Relaxed surfaces of AlIn3N4 (Pmn21)

Miller indices refer to the conventional cell with roughly a = 6.9 Å, b = 6.0 Å, c = 5.5 Å. A slab's termination, or an adsorbate's site, needn't be the most stable one. Unless it was free, the lattice is the bulk crystal's, which may come from another functional.

A (010) slab with O added as an adsorbate (4 Al, 12 In, 16 N and 1 O atoms, net moment 2 μB), relaxed in r2SCAN with the first 20 atoms held:
33
Lattice="5.5462 0 0 0 6.8509 0 0 0 24.1889" pbc="T T F"
N 0.606 1.849 5.993
N 0.606 5.002 5.993
In 2.634 1.739 6.169
In 2.634 5.111 6.169
In 0.025 0 6.836
Al 0.036 3.425 6.801
N 3.685 3.425 6.858
N 3.42 0 7.096
N 0.629 3.425 8.663
N 0.897 0 8.893
Al 2.772 0 8.926
In 2.792 3.425 8.886
N 3.403 1.564 9.791
In 0.031 1.713 9.802
In 0.031 5.138 9.802
N 3.403 5.287 9.791
In 2.804 1.712 11.887
N 0.63 1.862 11.898
N 0.63 4.989 11.898
In 2.804 5.139 11.887
Al 0.038 3.426 12.764
N 3.7 3.425 12.764
In 0.071 0 12.991
N 3.414 0 13.071
N 0.719 3.426 14.469
In 2.826 3.426 14.752
Al 2.802 0 14.867
N 0.93 0 15.09
N 3.589 1.58 15.512
N 3.589 5.272 15.514
In 0.162 1.882 15.924
In 0.163 4.969 15.925
O 0.42 3.425 17.26

A (010) slab with O added as an adsorbate (4 Al, 12 In, 16 N and 1 O atoms), relaxed in r2SCAN with the first 20 atoms held:
33
Lattice="5.5462 0 0 0 6.8509 0 0 0 24.1889" pbc="T T F"
N 0.606 1.849 5.993
N 0.606 5.002 5.993
In 2.634 1.739 6.169
In 2.634 5.111 6.169
In 0.025 0 6.836
Al 0.036 3.425 6.801
N 3.685 3.425 6.858
N 3.42 0 7.096
N 0.629 3.425 8.663
N 0.897 0 8.893
Al 2.772 0 8.926
In 2.792 3.425 8.886
N 3.403 1.564 9.791
In 0.031 1.713 9.802
In 0.031 5.138 9.802
N 3.403 5.287 9.791
In 2.804 1.712 11.887
N 0.63 1.862 11.898
N 0.63 4.989 11.898
In 2.804 5.139 11.887
In 0.027 0.015 12.833
Al 0.014 3.412 12.782
N 3.681 3.423 12.784
N 3.41 0.012 13.045
N 0.652 3.374 14.596
In 2.824 3.457 14.807
N 0.911 6.813 14.809
Al 2.802 6.773 14.867
In 5.445 5.125 15.528
N 3.305 1.568 15.737
N 3.413 5.254 15.707
In 0.202 1.677 15.876
O 2.311 1.687 16.794

A (010) slab with S added as an adsorbate (4 Al, 12 In, 16 N and 1 S atoms), relaxed in r2SCAN with the first 20 atoms held:
33
Lattice="5.5462 0 0 0 6.8509 0 0 0 24.1889" pbc="T T F"
N 0.606 1.849 5.993
N 0.606 5.002 5.993
In 2.634 1.739 6.169
In 2.634 5.111 6.169
In 0.025 0 6.836
Al 0.036 3.425 6.801
N 3.685 3.425 6.858
N 3.42 0 7.096
N 0.629 3.425 8.663
N 0.897 0 8.893
Al 2.772 0 8.926
In 2.792 3.425 8.886
N 3.403 1.564 9.791
In 0.031 1.713 9.802
In 0.031 5.138 9.802
N 3.403 5.287 9.791
In 2.804 1.712 11.887
N 0.63 1.862 11.898
N 0.63 4.989 11.898
In 2.804 5.139 11.887
In 0.032 0.017 12.834
Al 0.014 3.411 12.782
N 3.678 3.42 12.796
N 3.415 0.015 13.041
N 0.648 3.362 14.592
In 2.817 3.449 14.813
N 0.922 6.836 14.806
Al 2.817 6.783 14.862
In 5.473 5.131 15.52
N 3.439 5.254 15.679
N 3.414 1.55 15.763
In 0.145 1.679 15.887
S 2.351 1.711 17.238

A (010) slab with S added as an adsorbate (4 Al, 12 In, 16 N and 1 S atoms, net moment 2 μB), relaxed in r2SCAN with the first 20 atoms held:
33
Lattice="5.5462 0 0 0 6.8509 0 0 0 24.1889" pbc="T T F"
N 0.606 1.849 5.993
N 0.606 5.002 5.993
In 2.634 1.739 6.169
In 2.634 5.111 6.169
In 0.025 0 6.836
Al 0.036 3.425 6.801
N 3.685 3.425 6.858
N 3.42 0 7.096
N 0.629 3.425 8.663
N 0.897 0 8.893
Al 2.772 0 8.926
In 2.792 3.425 8.886
N 3.403 1.564 9.791
In 0.031 1.713 9.802
In 0.031 5.138 9.802
N 3.403 5.287 9.791
In 2.804 1.712 11.887
N 0.63 1.862 11.898
N 0.63 4.989 11.898
In 2.804 5.139 11.887
Al 0.029 3.425 12.774
N 3.69 3.425 12.777
In 0.071 0 12.96
N 3.423 0 13.054
N 0.691 3.426 14.5
Al 2.813 0 14.843
In 2.812 3.426 14.778
N 0.943 0.001 15.021
N 3.597 1.576 15.503
N 3.599 5.276 15.502
In 0.164 1.829 15.905
In 0.165 5.023 15.905
S 0.75 3.425 17.695

A (010) slab (4 Al, 12 In and 16 N atoms), relaxed in r2SCAN with the first 20 atoms held:
32
Lattice="5.5462 0 0 0 6.8509 0 0 0 24.1889" pbc="T T F"
N 0.606 1.849 5.993
N 0.606 5.002 5.993
In 2.634 1.739 6.169
In 2.634 5.111 6.169
In 0.025 0 6.836
Al 0.036 3.425 6.801
N 3.685 3.425 6.858
N 3.42 0 7.096
N 0.629 3.425 8.663
N 0.897 0 8.893
Al 2.772 0 8.926
In 2.792 3.425 8.886
N 3.403 1.564 9.791
In 0.031 1.713 9.802
In 0.031 5.138 9.802
N 3.403 5.287 9.791
In 2.804 1.712 11.887
N 0.63 1.862 11.898
N 0.63 4.989 11.898
In 2.804 5.139 11.887
In 0.019 0 12.801
N 3.67 3.425 12.796
Al 5.545 3.425 12.762
N 3.403 0 13.026
N 0.648 3.425 14.591
N 0.913 0 14.829
Al 2.809 0 14.888
In 2.799 3.425 14.851
In 5.408 1.686 15.518
In 5.408 5.165 15.516
N 3.38 1.577 15.696
N 3.38 5.274 15.694

A (010) slab (4 Al, 12 In and 16 N atoms), relaxed in HSE06+D4 with the first 20 atoms held:
32
Lattice="5.5462 0 0 0 6.8509 0 0 0 24.1889" pbc="T T F"
N 0.606 1.849 5.993
N 0.606 5.002 5.993
In 2.634 1.739 6.169
In 2.634 5.111 6.169
In 0.025 0 6.836
Al 0.036 3.425 6.801
N 3.685 3.425 6.858
N 3.42 0 7.096
N 0.629 3.425 8.663
N 0.897 0 8.893
Al 2.772 0 8.926
In 2.792 3.425 8.886
N 3.403 1.564 9.791
In 0.031 1.713 9.802
In 0.031 5.138 9.802
N 3.403 5.287 9.791
In 2.804 1.712 11.887
N 0.63 1.862 11.898
N 0.63 4.989 11.898
In 2.804 5.139 11.887
Al 5.539 3.425 12.739
In 0.015 0 12.757
N 3.666 3.425 12.765
N 3.409 0 12.982
N 0.643 3.425 14.561
N 0.901 0 14.778
Al 2.799 0 14.832
In 2.785 3.425 14.807
In 5.392 1.682 15.429
In 5.392 5.169 15.429
N 3.378 1.58 15.618
N 3.378 5.271 15.618

A (010) slab with O added as an adsorbate (4 Al, 12 In, 16 N and 1 O atoms), relaxed in HSE06+D4 with the first 20 atoms held:
33
Lattice="5.5462 0 0 0 6.8509 0 0 0 24.1889" pbc="T T F"
N 0.606 1.849 5.993
N 0.606 5.002 5.993
In 2.634 1.739 6.169
In 2.634 5.111 6.169
In 0.025 0 6.836
Al 0.036 3.425 6.801
N 3.685 3.425 6.858
N 3.42 0 7.096
N 0.629 3.425 8.663
N 0.897 0 8.893
Al 2.772 0 8.926
In 2.792 3.425 8.886
N 3.403 1.564 9.791
In 0.031 1.713 9.802
In 0.031 5.138 9.802
N 3.403 5.287 9.791
In 2.804 1.712 11.887
N 0.63 1.862 11.898
N 0.63 4.989 11.898
In 2.804 5.139 11.887
In 0.022 0.016 12.788
Al 0.007 3.412 12.758
N 3.676 3.423 12.755
N 3.419 0.011 12.999
N 0.648 3.379 14.565
In 2.812 3.458 14.759
N 0.906 6.809 14.752
Al 2.8 6.778 14.811
In 5.43 5.133 15.442
N 3.415 5.252 15.63
N 3.309 1.576 15.661
In 0.203 1.671 15.786
O 2.306 1.691 16.706

A (010) slab with S added as an adsorbate (4 Al, 12 In, 16 N and 1 S atoms), relaxed in HSE06+D4 with the first 20 atoms held:
33
Lattice="5.5462 0 0 0 6.8509 0 0 0 24.1889" pbc="T T F"
N 0.606 1.849 5.993
N 0.606 5.002 5.993
In 2.634 1.739 6.169
In 2.634 5.111 6.169
In 0.025 0 6.836
Al 0.036 3.425 6.801
N 3.685 3.425 6.858
N 3.42 0 7.096
N 0.629 3.425 8.663
N 0.897 0 8.893
Al 2.772 0 8.926
In 2.792 3.425 8.886
N 3.403 1.564 9.791
In 0.031 1.713 9.802
In 0.031 5.138 9.802
N 3.403 5.287 9.791
In 2.804 1.712 11.887
N 0.63 1.862 11.898
N 0.63 4.989 11.898
In 2.804 5.139 11.887
In 0.028 0.018 12.792
Al 0.008 3.411 12.759
N 3.673 3.419 12.768
N 3.423 0.015 12.998
N 0.649 3.367 14.559
In 2.808 3.45 14.766
N 0.917 6.831 14.75
Al 2.813 6.782 14.808
In 5.46 5.136 15.436
N 3.44 5.25 15.607
N 3.417 1.555 15.691
In 0.143 1.673 15.802
S 2.346 1.702 17.149
